Relaxed structures from a DFT study of an N vacancy near the interface of h-BN on monolayer MoS2

They can include metastable forms and reference structures, such as a clean host or a free molecule. Learned potentials proposed many of the starting structures, and made any amorphous part.

A periodic cell (B126Mo26N126S52), relaxed in r2SCAN+rVV10:
330
Lattice="11.4384 0 0 0 19.8119 0 0 0 16.3476" pbc="T T T"
S 10.882 0.565 1.524
S 7.802 1.325 1.524
S 4.724 2.086 1.524
S 1.644 2.85 1.524
S 10.003 3.61 1.524
S 6.923 4.37 1.524
S 3.841 5.134 1.524
S 0.762 5.897 1.524
S 9.124 6.657 1.524
S 6.043 7.421 1.524
S 2.961 8.184 1.524
S 11.322 8.945 1.524
S 8.245 9.708 1.524
S 5.163 10.471 1.524
S 2.082 11.231 1.524
S 10.443 11.992 1.524
S 7.363 12.756 1.524
S 4.284 13.516 1.524
S 1.203 14.276 1.524
S 9.56 15.04 1.524
S 6.482 15.803 1.524
S 3.405 16.563 1.524
S 0.324 17.327 1.524
S 8.68 18.09 1.524
S 5.603 18.852 1.524
S 2.526 19.614 1.524
Mo 9.121 0.056 3.08
Mo 6.043 0.817 3.08
Mo 2.965 1.579 3.08
Mo 11.323 2.341 3.08
Mo 8.242 3.101 3.08
Mo 5.162 3.863 3.08
Mo 2.083 4.627 3.08
Mo 10.442 5.388 3.08
Mo 7.363 6.149 3.08
Mo 4.282 6.913 3.08
Mo 1.202 7.676 3.08
Mo 9.564 8.437 3.08
Mo 6.484 9.2 3.08
Mo 3.402 9.962 3.08
Mo 0.324 10.723 3.08
Mo 8.684 11.485 3.08
Mo 5.603 12.247 3.08
Mo 2.523 13.007 3.08
Mo 10.882 13.769 3.08
Mo 7.802 14.533 3.08
Mo 4.723 15.294 3.08
Mo 1.644 16.055 3.08
Mo 10.001 16.819 3.08
Mo 6.922 17.582 3.08
Mo 3.845 18.343 3.08
Mo 0.765 19.106 3.08
S 10.882 0.565 4.636
S 7.802 1.325 4.636
S 4.724 2.086 4.636
S 1.644 2.85 4.635
S 10.003 3.61 4.635
S 6.923 4.37 4.636
S 3.841 5.134 4.635
S 0.762 5.897 4.635
S 9.124 6.657 4.635
S 6.043 7.421 4.635
S 2.961 8.184 4.636
S 11.322 8.945 4.636
S 8.245 9.708 4.636
S 5.163 10.471 4.635
S 2.082 11.231 4.636
S 10.443 11.992 4.636
S 7.363 12.756 4.635
S 4.284 13.516 4.635
S 1.203 14.276 4.636
S 9.56 15.04 4.635
S 6.482 15.803 4.635
S 3.405 16.563 4.635
S 0.324 17.327 4.635
S 8.68 18.09 4.636
S 5.603 18.852 4.636
S 2.526 19.614 4.636
B 4.685 0.35 7.945
N 6.047 0.822 7.926
B 6.32 2.238 7.944
N 0.328 4.124 7.948
B 1.418 9.784 7.944
B 10.404 10.256 7.945
N 0.328 10.728 7.926
B 0.601 12.144 7.944
N 6.047 14.03 7.949
B 7.137 19.69 7.944
N 8.499 0.349 7.963
B 2.234 0.821 7.984
N 3.595 1.294 7.952
B 11.222 1.293 7.987
N 1.145 1.765 7.975
B 8.771 1.765 7.956
N 10.133 2.237 7.962
B 3.869 2.709 7.956
N 7.682 2.71 7.952
B 1.418 3.18 7.957
N 5.231 3.182 7.962
N 2.78 3.653 7.962
B 10.404 3.653 7.957
B 7.953 4.125 7.983
B 5.503 4.597 8.005
N 9.315 4.597 7.974
B 3.053 5.068 7.986
N 6.865 5.069 8.023
B 0.601 5.54 7.957
N 4.414 5.54 8.025
N 1.963 6.011 7.974
B 9.587 6.012 7.987
B 7.136 6.483 8.045
N 10.949 6.483 7.962
B 4.686 6.954 8.044
N 8.498 6.955 8.025
B 2.236 7.426 7.983
N 3.597 7.897 8.023
B 11.222 7.898 7.957
N 1.146 8.369 7.952
B 8.77 8.37 8.007
B 6.319 8.841 8.045
N 10.131 8.841 7.963
B 3.869 9.312 8.006
N 7.68 9.313 8.024
N 5.23 9.784 8.026
N 2.78 10.255 7.963
B 7.953 10.727 7.984
B 5.502 11.199 7.987
N 9.315 11.2 7.952
B 3.052 11.671 7.957
N 6.864 11.671 7.975
N 4.413 12.143 7.962
N 1.962 12.616 7.952
B 9.588 12.615 7.956
B 7.137 13.086 7.957
N 10.95 13.088 7.962
B 4.685 13.559 7.957
N 8.499 13.559 7.962
B 2.234 14.031 7.983
N 3.596 14.503 7.975
B 11.223 14.503 8.006
N 1.145 14.975 8.023
B 8.772 14.974 7.986
B 6.32 15.446 7.957
N 10.133 15.446 8.025
B 3.868 15.918 7.987
N 7.683 15.917 7.974
B 1.417 16.389 8.045
N 5.23 16.389 7.962
N 2.779 16.861 8.026
B 10.406 16.86 8.044
B 7.955 17.332 7.983
B 5.502 17.804 7.957
N 9.316 17.803 8.023
B 3.051 18.276 8.007
N 6.865 18.275 7.952
B 0.6 18.747 8.045
N 4.412 18.747 7.963
N 1.961 19.219 8.024
B 9.588 19.218 8.006
N 10.949 19.69 8.026
N 6.047 7.426 8.069
N 0.328 17.332 8.069
N 4.686 0.35 11.253
B 8.498 0.35 11.253
N 2.235 0.822 11.253
B 6.047 0.822 11.253
B 3.596 1.294 11.253
N 11.222 1.294 11.253
B 1.145 1.766 11.253
N 8.771 1.765 11.254
N 6.32 2.237 11.253
B 10.133 2.237 11.254
N 3.868 2.709 11.253
B 7.681 2.709 11.254
N 1.417 3.181 11.253
B 5.23 3.181 11.254
B 2.779 3.652 11.253
N 10.405 3.652 11.254
B 0.328 4.124 11.254
N 7.954 4.124 11.254
N 5.503 4.596 11.254
B 9.315 4.596 11.254
N 3.051 5.067 11.254
B 6.864 5.067 11.254
N 0.6 5.539 11.254
B 4.413 5.539 11.254
B 1.962 6.011 11.254
N 9.588 6.011 11.254
N 7.137 6.483 11.254
B 10.949 6.483 11.254
N 4.685 6.954 11.254
B 8.498 6.954 11.254
N 2.234 7.426 11.254
B 6.047 7.426 11.254
B 3.596 7.898 11.254
N 11.222 7.898 11.254
B 1.145 8.369 11.254
N 8.771 8.37 11.254
N 6.32 8.841 11.254
B 10.132 8.841 11.254
N 3.868 9.313 11.254
B 7.681 9.313 11.254
N 1.417 9.785 11.254
B 5.23 9.785 11.254
B 2.779 10.256 11.254
N 10.405 10.256 11.254
B 0.328 10.728 11.254
N 7.954 10.728 11.254
N 5.503 11.2 11.254
B 9.315 11.2 11.254
N 3.051 11.671 11.254
B 6.864 11.671 11.254
N 0.6 12.143 11.254
B 4.413 12.143 11.254
B 1.962 12.615 11.254
N 9.588 12.615 11.254
N 7.137 13.087 11.254
B 10.95 13.087 11.254
N 4.686 13.558 11.254
B 8.498 13.558 11.254
N 2.235 14.03 11.254
B 6.047 14.03 11.254
B 3.596 14.502 11.254
N 11.222 14.502 11.254
B 1.145 14.973 11.254
N 8.77 14.973 11.254
N 6.319 15.445 11.254
B 10.132 15.445 11.254
N 3.869 15.917 11.254
B 7.681 15.917 11.253
N 1.418 16.388 11.254
B 5.23 16.388 11.254
B 2.779 16.86 11.254
N 10.405 16.86 11.254
B 0.328 17.332 11.253
N 7.953 17.332 11.253
N 5.503 17.804 11.253
B 9.315 17.804 11.253
N 3.052 18.276 11.253
B 6.864 18.275 11.253
N 0.601 18.747 11.253
B 4.413 18.747 11.253
B 1.962 19.219 11.253
N 9.588 19.219 11.253
N 7.137 19.691 11.253
B 10.95 19.691 11.253
N 6.047 7.426 14.439
N 0.328 17.332 14.438
N 8.499 0.349 14.544
B 2.233 0.821 14.524
B 11.221 1.292 14.52
N 1.144 1.764 14.532
N 10.132 2.236 14.545
N 5.23 3.182 14.545
N 2.779 3.652 14.546
B 7.953 4.125 14.524
B 5.503 4.597 14.502
N 9.314 4.597 14.533
B 3.052 5.068 14.521
N 6.864 5.068 14.485
N 4.414 5.539 14.482
N 1.963 6.011 14.533
B 9.586 6.012 14.521
B 7.136 6.483 14.463
N 10.948 6.483 14.545
B 4.686 6.954 14.463
N 8.497 6.955 14.482
B 2.235 7.426 14.524
N 3.596 7.897 14.484
B 8.769 8.369 14.501
B 6.319 8.841 14.462
N 10.131 8.841 14.544
B 3.868 9.312 14.501
N 7.68 9.312 14.484
N 5.229 9.784 14.482
N 2.779 10.255 14.544
B 7.952 10.727 14.524
B 5.502 11.198 14.521
N 6.863 11.671 14.532
N 4.413 12.143 14.545
N 10.95 13.088 14.545
N 8.498 13.559 14.546
B 2.234 14.031 14.524
N 3.595 14.503 14.533
B 11.222 14.503 14.502
N 1.145 14.974 14.485
B 8.771 14.974 14.521
N 10.133 15.445 14.482
B 3.867 15.918 14.521
N 7.682 15.917 14.533
B 1.417 16.389 14.462
N 5.229 16.389 14.545
N 2.778 16.861 14.482
B 10.405 16.86 14.463
B 7.954 17.332 14.524
N 9.316 17.803 14.484
B 3.05 18.275 14.5
B 0.6 18.746 14.462
N 4.411 18.747 14.544
N 1.961 19.218 14.483
B 9.588 19.218 14.501
N 10.949 19.689 14.481
B 4.684 0.35 14.562
N 6.047 0.822 14.582
N 3.595 1.294 14.555
B 8.77 1.765 14.551
B 6.319 2.238 14.563
B 3.868 2.709 14.551
N 7.681 2.71 14.556
B 1.417 3.18 14.55
B 10.404 3.652 14.55
N 0.328 4.124 14.559
B 0.6 5.539 14.55
B 11.221 7.898 14.551
N 1.145 8.369 14.555
B 1.417 9.784 14.563
B 10.403 10.256 14.563
N 0.328 10.728 14.582
N 9.314 11.2 14.555
B 3.051 11.671 14.551
B 0.6 12.144 14.563
N 1.962 12.616 14.556
B 9.587 12.615 14.551
B 7.136 13.086 14.55
B 4.685 13.558 14.55
N 6.047 14.03 14.559
B 6.319 15.445 14.55
B 5.502 17.804 14.55
N 6.864 18.275 14.555
B 7.137 19.69 14.563

A periodic cell (B252Mo52N251S104, charge +1), relaxed in HSE06+D3(BJ):
659
Lattice="11.4385 19.8119 0 -11.4384 19.8119 0 0 0 16.3476" pbc="T T T"
S 1.103 3.13 1.547
S -1.977 3.891 1.547
S 0.225 6.178 1.548
S -2.858 6.942 1.548
S 2.424 8.465 1.547
S -0.655 9.229 1.548
S -3.737 9.991 1.547
S 4.622 10.749 1.547
S 1.544 11.512 1.547
S -1.537 12.276 1.548
S -4.616 13.035 1.547
S 6.824 13.034 1.547
S -7.697 13.796 1.547
S 3.743 13.795 1.548
S 0.661 14.56 1.548
S -2.418 15.323 1.548
S -5.495 16.084 1.548
S 5.945 16.083 1.547
S -8.577 16.848 1.548
S 2.863 16.847 1.548
S -0.219 17.61 1.547
S -3.296 18.372 1.547
S 8.143 18.372 1.546
S -6.374 19.135 1.547
S 5.065 19.135 1.547
S -9.456 19.897 1.547
S 1.983 19.897 1.547
S -1.097 20.656 1.547
S 10.341 20.657 1.546
S -4.176 21.419 1.547
S 7.262 21.42 1.547
S -7.256 22.182 1.548
S 4.183 22.183 1.547
S 1.103 22.942 1.547
S -1.977 23.702 1.547
S -5.059 24.466 1.548
S 6.379 24.468 1.547
S -8.137 25.228 1.547
S 3.301 25.229 1.547
S 0.225 25.99 1.547
S -2.857 26.753 1.548
S -5.938 27.516 1.547
S 5.499 27.517 1.547
S 2.423 28.278 1.546
S -0.654 29.041 1.547
S -3.736 29.802 1.547
S 4.621 30.563 1.546
S 1.543 31.325 1.546
S -1.536 32.087 1.547
S 0.66 34.373 1.547
S -2.417 35.134 1.547
S -0.22 37.423 1.547
Mo -0.658 2.622 3.08
Mo 1.543 4.908 3.08
Mo -1.537 5.671 3.08
Mo 3.742 7.195 3.08
Mo 0.664 7.957 3.08
Mo -2.417 8.721 3.08
Mo 2.864 10.242 3.08
Mo -0.216 11.006 3.08
Mo -3.297 11.768 3.08
Mo -6.377 12.527 3.08
Mo 5.063 12.526 3.08
Mo 1.983 13.289 3.08
Mo -1.098 14.053 3.08
Mo -4.177 14.814 3.08
Mo 7.263 14.813 3.08
Mo -7.256 15.576 3.08
Mo 4.184 15.575 3.08
Mo 1.101 16.34 3.08
Mo -1.978 17.102 3.08
Mo 9.461 17.102 3.08
Mo -5.055 17.863 3.08
Mo 6.384 17.864 3.08
Mo -8.136 18.627 3.08
Mo 3.304 18.626 3.08
Mo 0.222 19.388 3.08
Mo -2.856 20.149 3.08
Mo 8.582 20.15 3.08
Mo -5.935 20.912 3.08
Mo 5.503 20.913 3.08
Mo -9.016 21.673 3.08
Mo 2.423 21.673 3.08
Mo -0.657 22.433 3.08
Mo -3.737 23.196 3.08
Mo 7.701 23.197 3.08
Mo -6.817 23.959 3.08
Mo 4.621 23.96 3.08
Mo 1.543 24.72 3.08
Mo -1.536 25.482 3.08
Mo -4.618 26.245 3.08
Mo 6.82 26.247 3.08
Mo 3.741 27.008 3.08
Mo 0.665 27.769 3.08
Mo -2.415 28.532 3.08
Mo -5.496 29.293 3.08
Mo 5.94 29.294 3.08
Mo 2.863 30.055 3.08
Mo -0.215 30.817 3.08
Mo -3.295 31.578 3.08
Mo 1.982 33.102 3.08
Mo -1.098 33.865 3.08
Mo 1.101 36.152 3.08
Mo 0.222 39.2 3.08
S 1.103 3.129 4.613
S -1.978 3.891 4.613
S 0.225 6.178 4.613
S -2.858 6.942 4.612
S 2.424 8.465 4.614
S -0.655 9.229 4.613
S -3.737 9.991 4.613
S 4.623 10.749 4.614
S 1.544 11.512 4.613
S -1.537 12.276 4.613
S -4.616 13.035 4.613
S 6.824 13.034 4.613
S -7.697 13.796 4.613
S 3.744 13.795 4.613
S 0.661 14.56 4.613
S -2.418 15.323 4.613
S -5.495 16.084 4.613
S 5.945 16.084 4.612
S -8.577 16.848 4.612
S 2.863 16.847 4.612
S -0.219 17.61 4.613
S -3.296 18.372 4.613
S 8.143 18.372 4.613
S -6.374 19.135 4.613
S 5.065 19.135 4.612
S -9.456 19.897 4.613
S 1.983 19.897 4.613
S -1.097 20.656 4.613
S 10.341 20.657 4.613
S -4.176 21.419 4.613
S 7.262 21.42 4.613
S -7.256 22.182 4.613
S 4.183 22.183 4.612
S 1.104 22.942 4.613
S -1.977 23.702 4.613
S -5.059 24.466 4.613
S 6.379 24.467 4.612
S -8.137 25.228 4.613
S 3.301 25.229 4.613
S 0.225 25.99 4.613
S -2.857 26.753 4.613
S -5.938 27.516 4.613
S 5.499 27.517 4.613
S 2.423 28.278 4.613
S -0.654 29.041 4.613
S -3.736 29.802 4.613
S 4.621 30.563 4.614
S 1.543 31.325 4.613
S -1.536 32.088 4.613
S 0.66 34.373 4.613
S -2.417 35.135 4.612
S -0.22 37.423 4.613
B -0.034 1.193 7.893
N -1.123 2.138 7.899
B 1.6 3.081 7.894
B -0.851 3.553 7.931
N 0.51 4.025 7.923
B 0.782 5.44 7.935
N 2.144 5.911 7.907
B 2.417 7.325 7.901
N 3.78 7.797 7.89
N 1.327 8.269 7.916
B -4.936 8.74 7.932
B 4.053 9.211 7.884
B 1.6 9.683 7.895
N 5.414 9.683 7.897
B -0.852 10.154 7.923
N 2.962 10.156 7.878
B -3.303 10.626 7.916
N 0.51 10.628 7.903
B -5.754 11.099 7.893
N -1.941 11.099 7.91
B 5.687 11.098 7.895
N -4.392 11.571 7.896
B 3.236 11.57 7.896
N -6.842 12.044 7.899
B 0.783 12.041 7.903
N 4.596 12.043 7.905
B -1.669 12.513 7.891
N 2.146 12.516 7.92
B -4.121 12.986 7.895
N -0.305 12.987 7.906
B 7.32 12.985 7.895
B -6.572 13.459 7.931
N -2.758 13.458 7.888
B 4.87 13.457 7.936
N -5.209 13.931 7.924
N 6.229 13.93 7.927
B -0.034 14.4 7.926
B -2.487 14.873 7.896
B -4.939 15.345 7.936
N -1.122 15.345 7.918
B 6.503 15.345 7.937
N -3.575 15.817 7.912
N 7.863 15.816 7.908
B -0.852 16.76 7.921
B -3.305 17.232 7.904
B 8.136 17.231 7.901
N -1.94 17.702 7.898
N 9.498 17.702 7.889
N -4.393 18.174 7.917
N 7.045 18.174 7.916
B -10.655 18.645 7.932
B 0.783 18.648 7.941
B -1.669 19.119 7.887
B 9.771 19.118 7.882
B -4.121 19.59 7.894
N -0.305 19.589 7.904
B 7.319 19.59 7.893
N 11.132 19.589 7.894
B -6.571 20.06 7.922
N -2.757 20.061 7.878
B 4.868 20.062 7.923
N 8.68 20.062 7.874
B -9.022 20.532 7.915
N -5.209 20.533 7.899
B 2.417 20.535 7.918
N 6.229 20.533 7.9
N -7.66 21.004 7.906
B -0.034 21.007 7.896
N 3.778 21.004 7.91
N -10.111 21.476 7.895
B -2.485 21.478 7.893
N 1.328 21.477 7.899
B 8.954 21.478 7.892
B -4.936 21.949 7.898
N -1.122 21.949 7.902
B 6.503 21.95 7.897
B -7.387 22.42 7.887
N -3.573 22.421 7.911
B 4.052 22.422 7.887
N 7.865 22.422 7.91
N -6.024 22.892 7.896
B 1.6 22.894 7.894
N 5.414 22.892 7.896
N -8.476 23.364 7.883
B -0.851 23.366 7.931
N 2.962 23.364 7.883
B -3.301 23.836 7.949
N 0.511 23.837 7.923
B 8.138 23.837 7.949
B -5.751 24.307 7.916
B 5.687 24.309 7.916
B -8.204 24.779 7.891
B 3.235 24.781 7.891
N -6.841 25.25 7.904
B 0.783 25.253 7.934
N 4.597 25.251 7.903
N 2.144 25.723 7.906
B -6.568 26.665 7.912
B 4.87 26.666 7.911
N -5.207 27.136 7.948
B 2.417 27.138 7.9
N 6.231 27.137 7.947
N 3.779 27.609 7.888
N 1.327 28.081 7.913
B -4.934 28.551 7.933
B 4.051 29.024 7.882
B 1.6 29.496 7.893
N 5.414 29.495 7.894
B -0.851 29.966 7.921
N 2.962 29.968 7.873
B -3.301 30.437 7.915
N 0.51 30.439 7.898
N -1.941 30.91 7.907
N -4.391 31.382 7.898
B 3.234 31.383 7.892
B 0.784 31.854 7.898
B -1.667 32.325 7.888
N 2.145 32.327 7.91
N -0.306 32.798 7.896
N -2.758 33.269 7.884
B 2.417 33.742 7.948
B -0.032 34.213 7.916
B -2.484 34.685 7.891
N -1.123 35.156 7.904
B -0.85 36.571 7.911
N 0.511 37.042 7.947
N -1.94 4.497 7.971
B -1.668 5.911 7.989
N -0.307 6.383 7.976
N -2.757 6.854 8.004
B -0.035 7.797 7.955
B -2.486 8.268 7.978
N -1.124 8.741 7.966
N -3.574 9.212 7.952
B 2.419 13.928 7.959
N -7.66 14.402 7.971
N 3.779 14.402 7.986
N 1.329 14.873 7.981
B -7.389 15.816 7.989
B 4.053 15.816 7.999
N -6.026 16.288 7.977
B 1.601 16.288 7.988
N 5.412 16.288 7.984
N -8.477 16.759 8.004
N 2.962 16.759 8.027
N 0.512 17.23 7.969
B -5.756 17.703 7.955
B 5.685 17.703 7.957
B -8.205 18.174 7.978
B 3.235 18.176 7.987
N -6.844 18.646 7.965
N 4.594 18.646 7.973
N -9.294 19.117 7.952
N 2.145 19.117 7.965
N -1.939 24.308 7.971
N -4.39 24.779 7.958
N 7.048 24.779 7.958
B -1.667 25.723 7.989
B -4.117 26.193 7.974
N -0.306 26.194 7.975
B 7.32 26.194 7.974
N -2.757 26.665 8.004
B -0.034 27.609 7.954
B -2.484 28.079 7.978
N -1.124 28.552 7.964
N -3.574 29.023 7.952
N 1.329 34.685 7.958
B 1.601 36.099 7.974
N -0.033 1.193 11.254
B -1.123 2.137 11.254
N 1.602 3.081 11.254
N -0.851 3.552 11.254
B 0.512 4.024 11.254
B -1.94 4.495 11.254
N 0.784 5.441 11.254
N -1.667 5.911 11.254
B 2.145 5.913 11.254
B -0.306 6.383 11.254
B -2.756 6.855 11.254
N 2.417 7.331 11.254
N -0.033 7.802 11.254
B 3.777 7.803 11.254
N -2.482 8.273 11.254
B 1.328 8.273 11.254
N -4.932 8.743 11.254
B -1.122 8.743 11.254
B -3.571 9.216 11.254
N 4.047 9.223 11.254
N 1.6 9.694 11.254
B 5.411 9.688 11.254
N -0.846 10.164 11.254
B 2.959 10.165 11.254
N -3.294 10.635 11.254
B 0.512 10.632 11.254
N -5.747 11.102 11.254
B -1.934 11.106 11.254
N 5.68 11.107 11.254
B -4.387 11.573 11.254
N 3.227 11.591 11.254
B -6.839 12.045 11.254
B 4.593 12.047 11.254
N 0.787 12.059 11.254
N -1.653 12.53 11.254
B 2.139 12.527 11.254
N -4.109 12.991 11.254
B -0.295 12.995 11.254
N 7.313 12.993 11.254
N -6.563 13.461 11.254
B -2.752 13.46 11.254
N 4.86 13.468 11.254
B -5.203 13.932 11.254
B 6.229 13.934 11.254
N 2.407 13.975 11.254
B -7.656 14.404 11.254
N -0.007 14.439 11.254
B 3.783 14.4 11.254
N -2.472 14.878 11.254
B 1.331 14.888 11.254
N -4.926 15.348 11.254
B -1.126 15.345 11.254
N 6.485 15.351 11.254
N -7.381 15.819 11.254
B -3.569 15.82 11.254
N 4.008 15.822 11.254
B 7.858 15.82 11.254
B -6.02 16.291 11.254
B 5.403 16.295 11.254
N -0.806 16.749 11.254
B -8.473 16.762 11.254
B 2.951 16.757 11.254
N -3.281 17.231 11.254
B 0.523 17.223 11.254
N 8.13 17.233 11.253
N -5.742 17.705 11.254
B -1.926 17.705 11.254
N 5.673 17.7 11.254
B 9.498 17.704 11.253
N 3.204 18.145 11.254
N -8.198 18.177 11.254
B -4.382 18.176 11.254
B 7.046 18.175 11.254
N -10.653 18.648 11.254
B -6.837 18.648 11.254
N 0.803 18.606 11.254
B 4.592 18.637 11.254
B -9.29 19.12 11.254
N -1.655 19.11 11.254
B 2.147 19.123 11.254
N 9.769 19.118 11.253
N -4.11 19.589 11.254
B -0.303 19.578 11.254
N 7.315 19.586 11.253
B 11.134 19.591 11.254
N 4.858 20.047 11.254
N -6.564 20.063 11.254
B -2.754 20.062 11.254
B 8.681 20.061 11.253
N -9.018 20.535 11.254
B -5.205 20.535 11.254
N 2.416 20.522 11.254
B 6.227 20.528 11.254
B -7.657 21.007 11.254
N -0.028 20.987 11.254
B 3.78 21.002 11.254
B -10.109 21.478 11.254
N -2.48 21.472 11.254
B 1.328 21.474 11.254
N 8.952 21.475 11.254
N -4.932 21.949 11.254
B -1.12 21.942 11.254
N 6.498 21.942 11.254
N -7.385 22.422 11.254
B -3.572 22.421 11.254
N 4.05 22.413 11.254
B 7.863 22.418 11.254
B -6.024 22.894 11.254
N 1.6 22.884 11.254
B 5.413 22.889 11.254
B -8.475 23.366 11.254
N -0.848 23.356 11.254
B 2.962 23.361 11.254
N -3.3 23.834 11.254
B 0.511 23.833 11.254
N 8.135 23.833 11.254
N -5.752 24.309 11.254
B -1.939 24.305 11.254
N 5.685 24.303 11.254
N -8.204 24.782 11.254
B -4.391 24.78 11.254
N 3.234 24.774 11.254
B 7.048 24.778 11.254
N 0.784 25.247 11.254
B 4.597 25.249 11.254
B -6.842 25.254 11.254
N -1.667 25.72 11.254
B 2.145 25.721 11.254
N -4.12 26.196 11.254
B -0.306 26.194 11.254
N 7.32 26.194 11.254
N -6.572 26.671 11.254
B -2.757 26.667 11.254
N 4.87 26.665 11.254
B -5.209 27.141 11.254
N 2.418 27.136 11.254
B 6.232 27.138 11.254
N -0.034 27.609 11.254
B 3.78 27.609 11.254
N -2.486 28.083 11.254
B 1.329 28.081 11.254
N -4.939 28.558 11.254
B -1.123 28.554 11.254
B -3.575 29.027 11.254
N 4.054 29.025 11.254
N 1.601 29.497 11.254
B 5.416 29.497 11.254
N -0.852 29.971 11.254
B 2.964 29.969 11.254
N -3.305 30.445 11.254
B 0.511 30.442 11.254
B -1.941 30.914 11.254
B -4.393 31.387 11.254
N 3.238 31.385 11.254
N 0.784 31.857 11.254
N -1.671 32.331 11.254
B 2.147 32.329 11.254
B -0.306 32.801 11.254
B -2.759 33.274 11.254
N 2.42 33.744 11.254
N -0.035 34.216 11.254
N -2.492 34.689 11.254
B 1.329 34.687 11.254
B -1.125 35.159 11.254
N 1.602 36.102 11.254
N -0.853 36.574 11.254
B 0.512 37.045 11.254
N -1.94 4.496 14.537
B -1.668 5.911 14.518
N -0.307 6.383 14.532
N -2.757 6.854 14.504
B -2.486 8.268 14.53
N -1.124 8.741 14.543
B 2.419 13.928 14.55
N -7.66 14.402 14.537
N 3.779 14.402 14.522
N 1.329 14.873 14.527
B -7.389 15.816 14.518
B 4.053 15.816 14.509
N -6.027 16.288 14.531
B 1.601 16.288 14.52
N 5.412 16.288 14.523
N -8.477 16.759 14.504
N 2.961 16.759 14.48
N 0.512 17.23 14.538
B -8.205 18.174 14.53
B 3.235 18.176 14.521
N -6.844 18.646 14.543
N 4.594 18.646 14.534
N 2.145 19.117 14.542
N -1.939 24.308 14.536
N -4.39 24.778 14.55
N 7.048 24.779 14.549
B -1.668 25.723 14.518
B -4.117 26.193 14.534
N -0.307 26.194 14.532
B 7.32 26.194 14.534
N -2.757 26.665 14.504
B -2.485 28.079 14.53
N -1.124 28.552 14.543
N 1.328 34.685 14.549
B 1.6 36.099 14.534
B -0.034 1.193 14.614
N -1.123 2.138 14.608
B 1.599 3.08 14.614
B -0.851 3.553 14.577
N 0.51 4.025 14.585
B 0.782 5.439 14.574
N 2.144 5.911 14.601
B 2.417 7.325 14.607
B -0.035 7.797 14.554
N 3.78 7.797 14.619
N 1.327 8.269 14.593
B -4.936 8.74 14.576
N -3.574 9.212 14.556
B 4.053 9.211 14.624
B 1.6 9.683 14.613
N 5.414 9.683 14.612
B -0.852 10.154 14.585
N 2.962 10.156 14.631
B -3.303 10.626 14.593
N 0.51 10.628 14.605
B -5.754 11.099 14.615
N -1.941 11.099 14.599
B 5.687 11.097 14.613
N -4.392 11.571 14.612
B 3.236 11.57 14.612
N -6.843 12.044 14.609
B 0.783 12.041 14.606
N 4.596 12.043 14.603
B -1.669 12.513 14.618
N 2.146 12.515 14.588
B -4.122 12.986 14.613
N -0.306 12.987 14.603
B 7.32 12.985 14.612
B -6.572 13.459 14.577
N -2.758 13.458 14.62
B 4.87 13.457 14.572
N -5.209 13.931 14.584
N 6.229 13.93 14.58
B -0.034 14.4 14.582
B -2.487 14.873 14.612
B -4.939 15.345 14.572
N -1.122 15.344 14.59
B 6.503 15.345 14.571
N -3.575 15.817 14.596
N 7.863 15.816 14.599
B -0.852 16.759 14.587
B -3.305 17.231 14.604
B 8.136 17.231 14.607
B -5.756 17.703 14.553
N -1.94 17.702 14.61
B 5.685 17.703 14.55
N 9.498 17.702 14.618
N -4.393 18.174 14.591
N 7.045 18.174 14.591
B -10.655 18.645 14.576
B 0.783 18.647 14.567
N -9.294 19.117 14.556
B -1.669 19.119 14.621
B 9.771 19.118 14.625
B -4.121 19.59 14.614
N -0.305 19.589 14.604
B 7.319 19.59 14.614
N 11.132 19.589 14.613
B -6.572 20.06 14.586
N -2.757 20.061 14.63
B 4.868 20.062 14.584
N 8.68 20.062 14.633
B -9.022 20.532 14.593
N -5.209 20.532 14.609
B 2.417 20.535 14.589
N 6.229 20.533 14.607
N -7.66 21.004 14.602
B -0.034 21.007 14.612
N 3.778 21.004 14.597
N -10.111 21.476 14.613
B -2.485 21.478 14.615
N 1.328 21.476 14.608
B 8.954 21.478 14.615
B -4.936 21.948 14.61
N -1.123 21.949 14.606
B 6.503 21.95 14.61
B -7.387 22.419 14.621
N -3.573 22.421 14.597
B 4.052 22.422 14.62
N 7.864 22.421 14.597
N -6.024 22.892 14.613
B 1.6 22.894 14.613
N 5.414 22.892 14.611
N -8.477 23.364 14.626
B -0.851 23.366 14.576
N 2.962 23.364 14.624
B -3.301 23.836 14.559
N 0.511 23.837 14.584
B 8.138 23.837 14.559
B -5.751 24.307 14.592
B 5.687 24.308 14.592
B -8.204 24.779 14.617
B 3.235 24.781 14.617
N -6.841 25.25 14.605
B 0.783 25.252 14.573
N 4.597 25.251 14.604
N 2.144 25.723 14.601
B -6.568 26.665 14.597
B 4.869 26.666 14.597
N -5.207 27.136 14.56
B 2.417 27.138 14.608
N 6.231 27.137 14.561
B -0.034 27.609 14.554
N 3.779 27.609 14.62
N 1.327 28.081 14.594
B -4.934 28.55 14.575
N -3.574 29.023 14.556
B 4.051 29.024 14.626
B 1.6 29.496 14.615
N 5.414 29.495 14.614
B -0.851 29.966 14.586
N 2.962 29.968 14.634
B -3.301 30.437 14.592
N 0.51 30.439 14.61
N -1.941 30.91 14.601
N -4.391 31.382 14.61
B 3.234 31.383 14.616
B 0.784 31.854 14.61
B -1.667 32.325 14.62
N 2.145 32.327 14.598
N -0.306 32.798 14.612
N -2.758 33.269 14.624
B 2.417 33.742 14.559
B -0.033 34.213 14.591
B -2.484 34.684 14.616
N -1.123 35.156 14.604
B -0.85 36.571 14.596
N 0.511 37.042 14.56
